Relaxed structures from a DFT study of these cases:
- N on O's site near the interface of amorphous HfO2 on amorphous InGaZn4O7
- N on O's site with added H near the interface of amorphous HfO2 on amorphous InGaZn4O7

They can include metastable forms and reference structures, such as a clean host or a free molecule. Learned potentials proposed many of the starting structures, and made any amorphous part.

A periodic cell (Ga11Hf40In11NO156Zn44, net moment 1 μB), relaxed in r2SCAN:
263
Lattice="11 0 0 0 11 0 0 0 26.5684" pbc="T T T"
O 4.371 8.579 0.181
O 10.935 7.098 0.562
O 2.911 6.429 0.719
In 1.435 2.502 0.841
O 6.749 8.937 0.946
O 9.702 9.484 0.872
Zn 7.334 7.079 1.128
Zn 0.162 10.746 1.065
O 6.176 5.511 1.324
Zn 5.876 1.792 1.468
O 1.187 4.454 1.486
Zn 2.87 8.331 1.511
O 1.867 9.933 1.534
O 5.179 10.967 1.531
In 7.967 10.486 1.613
O 10.853 1.541 2.031
Zn 4.428 5.922 2.005
Zn 3.337 0.05 2.148
Zn 10.136 7.943 2.184
O 7.789 1.422 2.349
O 2.628 1.873 2.454
O 5.342 3.268 2.585
Zn 5.522 9.077 2.558
O 8.891 4.091 2.696
Zn 6.924 4.327 2.71
Ga 9.303 2.329 2.817
O 8.421 7.234 2.779
O 4.244 7.687 2.925
Zn 1.52 5.471 3
O 3.342 5.31 3.642
O 0.113 6.566 3.616
O 7.046 9.909 3.588
Zn 1.03 1.721 3.676
In 3.744 3.112 3.83
O 10.258 9.192 3.921
O 4.046 10.527 3.983
In 9.044 5.712 4.109
Zn 5.841 0.214 4.385
O 10.014 1.885 4.541
O 7.094 4.891 4.625
O 2.212 8.312 4.569
Zn 8.254 8.757 4.555
Ga 3.595 6.958 4.679
Ga 0.411 7.989 4.766
Zn 10.239 10.943 4.818
O 1.324 0.216 5.022
O 5.157 2.012 5.03
O 1.958 2.977 4.982
Ga 2.776 9.996 5.14
Zn 6.432 3.36 5.493
O 8.303 7.195 5.682
O 5.051 7.338 5.745
O 10.116 4.975 5.804
Zn 1.111 4.61 5.912
Zn 9.595 3.085 6.135
Zn 6.56 6.141 6.115
O 8.872 10.354 6.073
O 2.424 6.065 6.226
Ga 1.353 1.556 6.448
O 6.034 10.815 6.401
O 0.134 7.938 6.576
O 7.807 2.417 6.742
Zn 5.377 8.965 6.741
Zn 4.752 1.31 6.777
Ga 7.71 0.492 6.932
O 5.372 4.491 6.884
O 3.323 9.485 6.872
O 0.397 3.045 7.041
In 9.512 6.589 7.318
O 2.929 1.172 7.366
Zn 10.277 9.612 7.381
Zn 3.739 5.308 7.492
Zn 2.026 7.719 7.528
N 0.193 0.351 7.564
O 7.662 5.536 7.968
O 6.375 8.344 8.344
In 6.62 3.67 8.426
Ga 2.709 10.538 8.423
O 5.276 2.037 8.518
O 7.747 0.291 8.747
O 10.709 5.618 8.748
O 9.437 8.426 8.738
Zn 0.652 3.93 8.776
O 3.48 6.948 8.828
O 1.44 9.212 8.769
O 2.63 4.186 8.896
Zn 3.351 2.395 9.202
Ga 0.264 0.987 9.351
Zn 4.659 8.389 9.445
Zn 5.785 0.571 9.642
In 6.77 6.487 9.602
O 4.221 10.285 9.574
O 2.075 0.84 9.812
O 10.671 2.628 9.841
In 7.745 9.369 9.787
O 5.367 4.934 10.023
In 10.98 9.014 10.305
Zn 8.333 1.386 10.415
O 7.4 3.149 10.414
In 3.31 5.552 10.449
O 10.157 10.953 10.388
Ga 10.307 5.978 10.48
O 8.454 6.158 10.887
O 6.076 8.03 10.851
O 4.103 2.136 11.042
O 0.583 7.174 11.041
O 6.949 0.015 11.095
Zn 5.601 3.391 11.362
In 3.343 0.024 11.508
O 8.974 8.904 11.493
Zn 8.455 4.297 11.638
O 10.452 4.596 11.723
Zn 10.791 2.647 11.779
O 1.607 9.831 11.912
O 2.313 4.626 12.082
O 3.728 6.936 12.074
Zn 2.082 7.99 12.174
Zn 9.447 10.668 12.24
O 9.1 1.635 12.306
Zn 2.762 2.695 12.396
Zn 8.319 7.43 12.548
Ga 5.187 7.982 12.565
O 4.728 9.774 12.574
Zn 6.4 10.806 12.937
O 1.036 1.853 12.983
Zn 0.595 5.46 13.082
O 5.158 4.038 13.166
O 6.564 7.053 13.41
O 3.718 0.965 13.454
O 8.198 4.131 13.562
Zn 3.502 5.135 13.625
Zn 1.064 10.895 13.688
O 6.552 1.637 13.788
O 1.402 7.14 13.769
Ga 8.281 2.299 13.869
O 9.556 6.69 13.884
O 10.226 9.997 13.875
Zn 6.498 5.114 13.967
Zn 10.758 8.146 14.326
O 7.174 9.605 14.28
O 2.963 3.231 14.4
O 10.945 4.292 14.642
Zn 4.087 10.284 14.586
Hf 4.814 2.251 14.681
O 4.528 8.228 14.711
O 2.193 9.746 14.88
Hf 1.149 2.713 14.996
O 9.322 1.543 15.187
Hf 9.286 5.278 15.34
O 3.114 5.776 15.442
Hf 2.59 7.735 15.415
Hf 8.753 10.344 15.368
Hf 6.516 7.86 15.524
O 0.99 0.876 15.611
O 7.267 5.909 15.611
O 4.772 0.698 16.016
O 5.108 3.779 16.041
O 8.474 8.361 16.112
O 8.205 3.773 16.233
O 0.652 7.954 16.153
O 7.543 0.468 16.55
O 10.255 10.012 16.624
O 1.848 3.327 16.824
Hf 1.315 10.284 16.867
O 5.375 6.564 17.018
O 5.879 9.103 17.012
Hf 3.397 4.652 17.128
O 9.819 6.034 17.128
Hf 8.739 2.077 17.224
O 2.908 8.772 17.19
Hf 6.603 4.712 17.375
Hf 10.098 8.04 17.46
Hf 5.848 0.07 17.667
O 1.947 0.697 18.092
O 10.256 3.517 18.066
Hf 4.473 7.918 18.196
O 10.149 1.031 18.307
O 7.239 2.847 18.327
O 2.979 6.227 18.345
Hf 0.909 2.303 18.525
O 4.888 4.258 18.508
O 0.334 9.382 18.646
O 7.682 5.8 18.745
O 8.752 8.645 18.926
O 7.485 0.262 19.018
O 4.731 9.871 18.971
O 5.088 1.479 19.217
O 2.309 3.788 19.247
Hf 9.563 5.104 19.192
O 0.285 6.828 19.339
Hf 9.355 10.592 19.569
O 5.623 7.406 19.848
Hf 4.183 3.214 20.094
Hf 1.835 5.654 20.112
Hf 7.199 1.965 20.319
Hf 7.652 7.676 20.31
O 8.645 3.614 20.376
Hf 1.056 8.747 20.381
O 0.62 1.976 20.525
O 2.384 10.29 20.565
Hf 4.346 10.949 20.565
O 2.733 7.549 20.664
O 10.935 4.657 20.75
O 8.973 1.095 20.856
O 8.966 6.382 20.951
O 5.892 3.392 21.119
O 10.867 10.315 21.062
O 3.324 1.648 21.191
O 3.577 4.988 21.212
O 8.338 9.49 21.294
O 6.151 0.496 21.442
Hf 9.998 2.718 21.575
Hf 4.678 7.344 21.688
Hf 1.576 0.692 21.844
O 4.691 9.418 21.902
O 10.947 7.956 22.077
O 6.693 7.962 22.18
O 1.397 5.906 22.339
Hf 10.207 5.872 22.484
O 7.857 2.51 22.677
O 5.742 5.852 22.664
Hf 6.565 10.017 22.736
Hf 9.864 9.836 22.85
O 10.832 1.122 22.951
O 1.734 3.229 22.965
Hf 6.538 4.033 22.984
O 1.65 9.693 23.014
O 10.298 3.912 23.211
Hf 2.957 4.651 23.159
O 3.568 7.247 23.394
O 8.27 5.456 23.459
Hf 1.539 7.688 23.466
O 4.62 3.445 23.645
O 8.267 10.854 23.57
O 2.351 0.969 23.797
O 8.831 8.227 23.788
Hf 7.092 7.047 24.111
O 5.716 0.561 24.246
Hf 0.537 2.43 24.484
O 10.961 6.686 24.503
O 6.04 8.859 24.53
Hf 7.749 1.469 24.674
O 10.775 9.642 24.735
Hf 4.058 1.851 24.872
Zn 9.126 4.1 24.897
O 2.463 5.633 24.892
O 7.173 3.541 24.984
Hf 1.835 10.399 25.01
O 9.54 2.057 25.11
O 5.579 6.087 25.277
O 2.135 8.376 25.3
Hf 3.889 7.125 25.515
O 2.389 2.881 25.598
O 10.972 4.066 25.743
Hf 9.835 8.079 25.654
O 3.654 10.989 25.782
O 8.171 6.986 25.924
O 0.81 0.843 26.062
Hf 5.552 10.146 26.096
O 7.289 0.344 26.328
Zn 5.904 4.369 26.276
O 5.108 2.57 26.394
Hf 1.047 5.624 26.376

A periodic cell (Ga11Hf40In11NO156Zn44, charge +1), relaxed in r2SCAN:
263
Lattice="11 0 0 0 11 0 0 0 26.5684" pbc="T T T"
O 4.397 8.634 0.135
O 10.966 7.123 0.536
O 2.963 6.499 0.653
In 1.465 2.536 0.84
O 6.776 8.984 0.922
O 9.736 9.499 0.866
Zn 0.178 10.789 1.038
Zn 7.323 7.127 1.092
O 6.17 5.561 1.316
Zn 5.928 1.833 1.414
Zn 2.852 8.388 1.404
O 5.2 0.021 1.468
O 1.314 4.5 1.481
In 8.009 10.533 1.55
O 1.855 9.971 1.58
O 10.875 1.584 2.007
Zn 4.426 6.051 1.958
Zn 3.354 0.11 2.065
Zn 10.208 7.941 2.151
O 7.816 1.47 2.273
O 2.634 1.881 2.47
Zn 5.518 9.226 2.494
O 5.444 3.225 2.647
O 8.921 4.163 2.643
Ga 9.317 2.396 2.716
Zn 6.943 4.392 2.677
O 8.452 7.272 2.761
O 4.245 7.845 2.87
Zn 1.509 5.221 3.217
O 3.488 5.468 3.634
O 0.156 6.576 3.612
O 7.092 10.002 3.564
Zn 0.997 1.867 3.719
In 3.735 3.233 3.735
O 10.274 9.225 3.913
O 4.093 10.583 3.891
In 9.07 5.733 4.094
Zn 8.198 8.638 4.318
Zn 5.861 0.311 4.36
O 1.719 3.558 4.42
O 9.966 1.928 4.461
O 7.111 4.907 4.602
Ga 3.689 7.128 4.572
Ga 0.435 8.008 4.742
Zn 10.163 10.996 4.66
O 2.242 8.412 4.754
O 4.99 2.049 5.061
Ga 2.818 10.151 5.071
O 1.349 0.4 5.161
Zn 6.311 3.394 5.427
O 8.233 7.252 5.657
O 10.047 5.02 5.843
O 5.058 7.471 5.762
Zn 1.029 4.639 5.917
Zn 9.555 3.135 6.003
Zn 6.516 6.182 6.027
O 9.13 10.659 6.238
O 2.375 5.984 6.258
O 6.229 10.928 6.378
O 0.023 7.88 6.52
Zn 4.637 1.142 6.738
O 7.783 2.586 6.694
Zn 5.553 9.072 6.741
O 3.669 10.02 6.735
Ga 1.18 1.384 6.776
O 5.395 4.575 6.834
Ga 7.802 0.702 6.939
O 0.372 3.005 6.946
In 9.424 6.612 7.323
Zn 10.294 9.526 7.332
Zn 3.777 5.337 7.484
Zn 1.829 7.298 7.525
O 2.851 1.348 7.576
N 0.256 0.204 7.981
O 7.612 5.646 8.036
Ga 2.701 10.409 8.296
O 5.321 2.091 8.377
In 6.641 3.747 8.377
O 6.401 8.59 8.475
O 1.74 8.832 8.56
O 10.732 5.679 8.73
O 8.185 0.658 8.77
Zn 0.532 3.887 8.765
O 3.586 6.865 8.818
O 9.471 8.436 8.791
O 2.495 4.256 8.878
Zn 3.416 2.606 9.017
O 1.207 0.195 9.197
Ga 10.018 0.996 9.153
Zn 4.585 8.426 9.437
O 4.009 10.313 9.638
Zn 5.383 0.76 9.69
In 6.695 6.556 9.662
O 10.467 2.614 9.791
In 7.879 9.552 9.781
O 5.268 4.896 9.948
In 0.379 9.232 10.081
Ga 10.272 6.13 10.445
O 9.9 10.653 10.448
O 7.312 3.354 10.466
In 3.262 5.572 10.455
Zn 7.838 1.573 10.804
O 3.941 2.004 10.844
O 6.637 0.092 10.895
O 8.431 6.302 10.911
O 5.734 7.848 10.902
O 0.437 7.396 11.056
Zn 5.477 3.488 11.325
O 10.445 4.653 11.624
Zn 10.738 2.642 11.712
Zn 8.453 4.452 11.699
In 3.476 10.897 11.653
O 1.67 9.848 11.829
O 8.152 9.185 11.851
O 2.27 4.521 12.024
O 3.559 6.822 12.227
O 9.061 1.594 12.314
Zn 1.951 7.968 12.252
Zn 9.45 10.604 12.31
Zn 2.713 2.612 12.38
Zn 8.206 7.448 12.633
Ga 5.059 7.828 12.673
O 4.783 9.67 12.697
Zn 6.615 10.421 12.78
O 0.962 1.818 12.932
O 5.104 3.967 13.136
Zn 0.567 5.38 13.066
O 3.706 0.973 13.409
O 6.472 6.938 13.478
O 8.158 4.095 13.573
Zn 3.43 5.082 13.598
O 6.56 1.543 13.743
Zn 1.044 10.878 13.715
O 1.308 7.06 13.803
Ga 8.255 2.262 13.913
O 9.474 6.655 13.878
O 10.228 9.927 13.897
Zn 6.429 5.012 14.059
O 2.94 3.174 14.387
Zn 10.69 8.069 14.385
O 7.11 9.538 14.435
Hf 4.845 2.195 14.643
O 10.911 4.245 14.601
Zn 4.156 10.211 14.665
O 4.509 8.144 14.767
O 2.217 9.68 14.803
Hf 1.13 2.679 14.985
O 9.335 1.498 15.194
Hf 9.267 5.243 15.348
O 3.082 5.725 15.418
Hf 2.565 7.684 15.423
Hf 8.74 10.295 15.417
O 1.018 0.821 15.564
Hf 6.508 7.806 15.584
O 7.267 5.862 15.656
O 4.773 0.645 15.991
O 5.138 3.754 15.976
O 8.202 3.722 16.216
O 0.648 7.952 16.17
O 8.498 8.304 16.152
O 7.538 0.449 16.564
O 10.254 9.99 16.655
O 1.817 3.299 16.803
Hf 1.319 10.252 16.862
O 5.351 6.527 17.043
Hf 3.384 4.614 17.098
O 9.836 5.996 17.119
O 5.874 9.064 17.06
Hf 8.738 2.051 17.236
O 2.907 8.77 17.166
Hf 6.604 4.687 17.389
Hf 10.121 7.997 17.505
Hf 5.841 0.045 17.683
O 1.934 0.684 18.068
O 10.248 3.496 18.066
Hf 4.443 7.896 18.214
O 10.156 1.017 18.308
O 7.248 2.846 18.337
O 2.943 6.201 18.283
Hf 0.903 2.292 18.522
O 4.874 4.22 18.467
O 7.689 5.795 18.734
O 0.37 9.365 18.652
O 8.765 8.652 18.933
O 7.482 0.263 19.022
O 4.702 9.866 18.977
O 5.086 1.472 19.204
O 2.307 3.784 19.219
Hf 9.57 5.094 19.185
O 0.258 6.81 19.299
Hf 9.355 10.593 19.574
O 5.637 7.398 19.832
Hf 4.179 3.217 20.086
Hf 1.835 5.657 20.072
Hf 7.203 1.974 20.325
Hf 7.659 7.674 20.297
O 8.647 3.624 20.381
Hf 1.083 8.773 20.389
O 0.622 1.99 20.523
O 2.774 7.563 20.557
O 2.391 10.313 20.567
Hf 4.352 10.963 20.565
O 10.945 4.659 20.744
O 8.979 1.108 20.854
O 8.974 6.386 20.937
O 5.892 3.409 21.102
O 10.873 10.338 21.052
O 3.327 1.667 21.18
O 3.571 4.996 21.177
O 8.338 9.505 21.291
O 6.155 0.514 21.443
Hf 10.003 2.732 21.575
Hf 4.686 7.366 21.666
Hf 1.579 0.718 21.84
O 4.71 9.429 21.889
O 10.948 7.979 22.064
O 6.705 7.964 22.159
O 1.409 5.952 22.3
Hf 10.22 5.886 22.462
O 7.856 2.529 22.663
O 5.724 5.871 22.655
Hf 6.595 10.019 22.709
Hf 9.878 9.865 22.842
O 10.841 1.145 22.956
O 1.734 3.266 22.956
Hf 6.538 4.061 22.966
O 1.64 9.717 22.993
Hf 2.961 4.687 23.134
O 10.3 3.936 23.211
O 8.271 5.48 23.437
O 3.555 7.295 23.353
Hf 1.523 7.708 23.473
O 4.621 3.478 23.628
O 8.277 10.883 23.551
O 2.377 1.002 23.773
O 8.825 8.267 23.784
Hf 7.107 7.066 24.094
O 5.715 0.599 24.247
Hf 0.539 2.479 24.484
O 10.952 6.71 24.477
O 6.041 8.88 24.499
Hf 7.766 1.509 24.639
O 10.784 9.665 24.726
Hf 4.061 1.893 24.86
Zn 9.134 4.146 24.904
O 2.463 5.691 24.855
O 7.174 3.575 24.967
Hf 1.839 10.441 24.978
O 9.546 2.102 25.111
O 5.596 6.123 25.263
O 2.147 8.427 25.29
Hf 3.917 7.184 25.46
O 2.391 2.923 25.583
Hf 9.847 8.095 25.634
O 3.649 0.035 25.779
O 10.984 4.107 25.755
O 8.187 6.995 25.912
O 0.824 0.878 26.045
Hf 5.564 10.199 26.043
O 7.308 0.38 26.29
Zn 5.902 4.414 26.254
O 5.091 2.633 26.396
Hf 1.101 5.646 26.399

A periodic cell (Ga11Hf40In11NO156Zn44, charge -1), relaxed in r2SCAN:
263
Lattice="11 0 0 0 11 0 0 0 26.5684" pbc="T T T"
O 4.414 8.623 0.099
O 10.97 7.115 0.564
O 2.982 6.468 0.655
In 1.477 2.526 0.873
O 6.793 8.98 0.904
O 9.74 9.49 0.894
Zn 7.352 7.119 1.119
Zn 0.169 10.791 1.053
O 6.197 5.554 1.308
Zn 2.887 8.373 1.392
O 5.196 0.008 1.481
Zn 5.869 1.84 1.46
O 1.315 4.497 1.502
O 1.889 9.968 1.455
In 8.011 10.533 1.564
O 10.854 1.581 2.004
Zn 4.423 5.942 1.963
Zn 3.35 0.077 2.122
Zn 10.219 7.921 2.214
O 7.773 1.478 2.266
O 2.624 1.849 2.503
O 5.302 3.326 2.544
Zn 5.562 9.202 2.49
O 8.88 4.133 2.672
Zn 6.899 4.362 2.714
Ga 9.289 2.368 2.757
O 8.453 7.252 2.781
O 4.294 7.811 2.79
Zn 1.482 5.19 3.27
O 7.11 9.975 3.56
Zn 0.968 1.843 3.742
O 3.458 5.469 3.669
O 0.123 6.516 3.684
In 3.724 3.195 3.82
O 10.317 9.157 3.943
O 4.067 10.51 3.935
In 9.033 5.696 4.14
Zn 5.849 0.248 4.387
O 1.698 3.533 4.434
Zn 8.244 8.657 4.393
O 9.948 1.871 4.472
Ga 3.739 7.162 4.485
O 7.061 4.871 4.625
O 2.241 8.343 4.655
Zn 10.22 10.936 4.736
Ga 0.443 7.928 4.843
O 5.07 2.017 5.013
O 1.328 0.346 5.11
Ga 2.77 10.082 5.111
Zn 6.359 3.344 5.521
O 8.238 7.206 5.656
O 5.064 7.433 5.701
O 9.988 4.935 5.886
Zn 0.962 4.524 5.984
Zn 9.533 3.019 6.095
Zn 6.501 6.138 6.1
O 9.081 10.51 6.209
O 6.139 10.841 6.359
O 2.192 5.875 6.505
O 0.05 7.912 6.622
O 7.77 2.443 6.738
Zn 4.69 1.171 6.802
Ga 1.312 1.313 6.781
Zn 5.401 9.029 6.75
O 3.465 9.841 6.819
O 5.382 4.52 6.899
Ga 7.763 0.537 6.99
O 0.325 2.864 6.976
O 2.973 1.75 7.33
In 9.426 6.607 7.33
Zn 3.695 5.186 7.513
Zn 10.32 9.651 7.485
Zn 1.602 7.066 7.898
O 7.639 5.564 8
N 0.772 10.963 7.989
In 6.623 3.652 8.443
O 6.321 8.405 8.373
Ga 2.421 10.038 8.364
O 5.411 1.946 8.462
O 10.834 5.656 8.717
O 8.046 0.262 8.754
Zn 0.617 3.803 8.761
O 9.403 8.389 8.77
O 3.666 6.78 8.877
O 2.56 4.153 8.999
O 1.574 8.555 9.101
Zn 3.366 2.357 9.194
Zn 4.575 8.398 9.464
Ga 0.414 0.915 9.586
In 6.692 6.499 9.611
O 3.911 10.245 9.574
O 10.509 2.511 9.765
In 7.684 9.408 9.761
Zn 5.563 0.745 9.916
O 5.424 4.86 10.078
Zn 8.406 1.407 10.308
O 2.016 1.329 10.421
O 7.448 3.133 10.403
Ga 10.264 5.887 10.447
In 10.887 8.884 10.382
In 3.379 5.458 10.491
O 10.265 10.858 10.526
O 8.424 6.121 10.864
O 5.987 8.01 10.87
O 4.362 2.039 10.988
O 6.89 10.996 11.043
O 0.399 7.065 11.264
Zn 5.695 3.373 11.426
O 8.861 8.895 11.499
In 3.248 10.92 11.536
Zn 10.745 2.57 11.748
Zn 8.427 4.276 11.65
O 10.424 4.501 11.682
O 1.544 9.732 11.96
O 2.311 4.518 12.074
O 3.696 6.853 12.146
Zn 2.662 2.557 12.201
Zn 2.05 7.901 12.161
O 9.037 1.589 12.285
Zn 9.371 10.636 12.261
Zn 8.281 7.389 12.53
Ga 5.138 7.949 12.593
O 4.694 9.754 12.601
Zn 6.387 10.78 12.903
Zn 0.56 5.445 13.019
O 0.93 1.831 13.053
O 5.149 4.017 13.197
O 3.638 0.985 13.404
O 6.534 7.032 13.424
O 8.177 4.108 13.574
Zn 3.449 5.076 13.624
Zn 1.007 10.879 13.699
O 6.509 1.612 13.754
Ga 8.242 2.267 13.848
O 1.385 7.099 13.804
O 9.511 6.675 13.885
O 10.187 9.965 13.888
Zn 6.477 5.099 13.994
Zn 10.739 8.113 14.306
O 7.143 9.598 14.278
O 2.931 3.22 14.418
Hf 4.762 2.253 14.634
O 10.939 4.306 14.633
Zn 4.059 10.29 14.583
O 4.502 8.217 14.719
O 2.171 9.755 14.891
Hf 1.121 2.709 14.979
O 9.285 1.53 15.177
Hf 9.278 5.263 15.336
O 3.114 5.771 15.447
Hf 2.57 7.726 15.414
Hf 8.722 10.333 15.366
Hf 6.494 7.849 15.524
O 7.256 5.9 15.621
O 0.951 0.886 15.656
O 4.74 0.687 15.983
O 5.102 3.756 16.042
O 8.447 8.354 16.115
O 8.199 3.769 16.242
O 0.629 7.979 16.153
O 7.507 0.476 16.534
O 10.213 10.02 16.641
O 1.828 3.324 16.838
Hf 1.288 10.284 16.867
O 5.376 6.574 17.019
O 5.854 9.112 17.001
Hf 3.389 4.625 17.102
O 9.815 6.035 17.123
Hf 8.725 2.065 17.218
O 2.885 8.765 17.197
Hf 6.596 4.714 17.373
Hf 10.076 8.043 17.451
Hf 5.822 0.078 17.644
O 1.946 0.679 18.11
O 10.249 3.517 18.064
Hf 4.454 7.921 18.191
O 10.149 1.039 18.303
O 7.238 2.859 18.331
O 2.972 6.21 18.321
Hf 0.911 2.296 18.511
O 4.884 4.266 18.504
O 7.683 5.809 18.748
O 0.307 9.389 18.652
O 8.735 8.657 18.915
O 7.489 0.281 18.995
O 4.723 9.877 18.965
O 5.077 1.486 19.2
Hf 9.569 5.102 19.181
O 2.31 3.779 19.255
O 0.293 6.837 19.334
Hf 9.356 10.597 19.561
O 5.629 7.41 19.827
Hf 4.186 3.222 20.087
Hf 1.851 5.663 20.082
Hf 7.208 1.978 20.305
Hf 7.656 7.665 20.285
O 8.648 3.629 20.376
Hf 1.062 8.755 20.37
O 0.626 1.987 20.525
O 2.76 7.567 20.607
O 2.392 10.294 20.576
Hf 4.351 10.96 20.557
O 10.943 4.662 20.742
O 8.98 1.111 20.843
O 8.986 6.394 20.936
O 5.899 3.401 21.111
O 10.876 10.332 21.056
O 3.333 1.657 21.194
O 3.589 5.01 21.192
O 8.349 9.505 21.285
O 6.162 0.509 21.422
Hf 10.007 2.731 21.572
Hf 4.69 7.362 21.663
Hf 1.581 0.706 21.841
O 4.716 9.429 21.887
O 10.957 7.978 22.068
O 6.714 7.965 22.152
O 1.411 5.938 22.315
Hf 10.228 5.884 22.463
O 5.748 5.87 22.642
O 7.871 2.531 22.665
Hf 6.611 10.022 22.694
Hf 9.895 9.86 22.853
O 10.843 1.147 22.952
O 1.754 3.261 22.975
Hf 6.552 4.06 22.968
O 1.633 9.719 23.024
Hf 2.973 4.688 23.142
O 10.314 3.933 23.207
O 8.288 5.483 23.435
O 3.57 7.275 23.362
Hf 1.538 7.705 23.471
O 8.291 10.887 23.54
O 4.635 3.48 23.632
O 2.357 0.995 23.794
O 8.843 8.265 23.79
Hf 7.123 7.071 24.094
O 5.735 0.599 24.23
Hf 0.556 2.462 24.495
O 10.964 6.716 24.487
O 6.075 8.888 24.486
Hf 7.773 1.503 24.643
O 10.779 9.673 24.752
Hf 4.069 1.886 24.855
Zn 9.156 4.137 24.9
O 2.467 5.67 24.865
O 7.199 3.577 24.967
Hf 1.848 10.428 25.019
O 9.558 2.095 25.108
O 5.612 6.108 25.248
O 2.15 8.401 25.295
Hf 3.927 7.153 25.464
O 2.411 2.906 25.612
Hf 9.859 8.093 25.658
O 3.676 0.026 25.758
O 0.001 4.102 25.755
O 8.196 6.996 25.915
Hf 5.586 10.191 26.039
O 0.827 0.881 26.056
O 7.335 0.354 26.277
Zn 5.938 4.401 26.267
O 5.135 2.603 26.368
Hf 1.108 5.639 26.421
